Relaxed structures from a DFT study of gaseous SiH2(iPr); name: dihydrido(isopropyl)silicon

They can include metastable forms and fragments. An ion may have rearranged or come apart. Learned potentials proposed many of the starting structures.

The neutral form of SiH2(iPr) (3 C, 9 H and 1 Si atoms, doublet), relaxed in ωB97X-D3(BJ):
13
pbc="F F F"
Si 0.873 1.569 0.338
H 2.275 1.645 -0.173
H 0.136 2.809 -0.05
C 0.773 -1.248 0.051
C -0.003 0.026 -0.301
C -1.458 -0.034 0.179
H 0.808 -1.4 1.142
H 0.295 -2.138 -0.393
H 1.813 -1.209 -0.313
H -0.003 0.142 -1.403
H -1.985 -0.897 -0.261
H -1.507 -0.14 1.276
H -2.018 0.875 -0.092

The cation of SiH2(iPr) (3 C, 9 H and 1 Si atoms, charge +1, singlet), relaxed in ωB97X-D3(BJ):
13
pbc="F F F"
Si -1.235 0.513 -0.821
H -1.368 1.525 -1.879
H -2.196 -0.599 -0.777
C 0.77 -0.314 -0.905
C 0.18 0.515 0.295
C 0.127 -0.229 1.626
H 0.059 -0.495 -1.798
H 1.615 0.184 -1.399
H 1.007 -1.345 -0.61
H 0.682 1.489 0.36
H -0.346 0.396 2.396
H -0.442 -1.169 1.548
H 1.145 -0.472 1.964

The anion of SiH2(iPr) (3 C, 9 H and 1 Si atoms, charge -1, singlet), relaxed in ωB97X-D3(BJ):
13
pbc="F F F"
Si -0.228 1.608 -1.156
H 1.051 1.442 -2.006
H 0.487 2.29 0.035
C 1.11 -0.687 0.129
C -0.247 -0.197 -0.385
C -1.299 -0.286 0.725
H 1.067 -1.719 0.543
H 1.867 -0.672 -0.672
H 1.478 -0.02 0.929
H -0.566 -0.868 -1.208
H -1.047 0.406 1.55
H -1.377 -1.304 1.161
H -2.296 0.005 0.355

The neutral form of SiH(iPr) (3 C, 8 H and 1 Si atoms, singlet), relaxed in ωB97X-D3(BJ):
12
pbc="F F F"
Si 1.253 1.407 -0.148
H 0.849 2.011 -1.485
C -0.983 0.662 -0.02
C 0.258 -0.181 -0.39
C 0.531 -1.312 0.593
H -1.532 0.234 0.819
H -1.643 0.835 -0.868
H -0.72 1.698 0.358
H 0.169 -0.545 -1.412
H 1.443 -1.851 0.326
H 0.668 -0.923 1.607
H -0.292 -2.035 0.62

The cation of SiH(iPr) (3 C, 8 H and 1 Si atoms, charge +1, doublet), relaxed in ωB97X-D3(BJ):
12
pbc="F F F"
Si 1.087 1.382 -0.43
H 1.34 1.85 0.96
C -1.027 0.685 -0.28
C 0.219 -0.217 -0.596
C 0.517 -1.291 0.442
H -1.476 0.428 0.679
H -1.75 0.671 -1.093
H -0.817 1.803 -0.165
H 0.166 -0.599 -1.613
H 1.419 -1.844 0.18
H 0.64 -0.871 1.443
H -0.318 -1.997 0.474

The anion of SiH(iPr) (3 C, 8 H and 1 Si atoms, charge -1, doublet), relaxed in ωB97X-D3(BJ):
12
pbc="F F F"
Si -0.745 1.708 1.16
H -2.064 0.973 0.799
C 0.086 0.34 -1.279
C 0.381 0.394 0.221
C 0.263 -1.009 0.82
H 0.741 -0.372 -1.81
H 0.205 1.323 -1.744
H -0.951 0.027 -1.445
H 1.421 0.731 0.35
H 0.92 -1.737 0.316
H 0.51 -1.009 1.886
H -0.768 -1.369 0.727
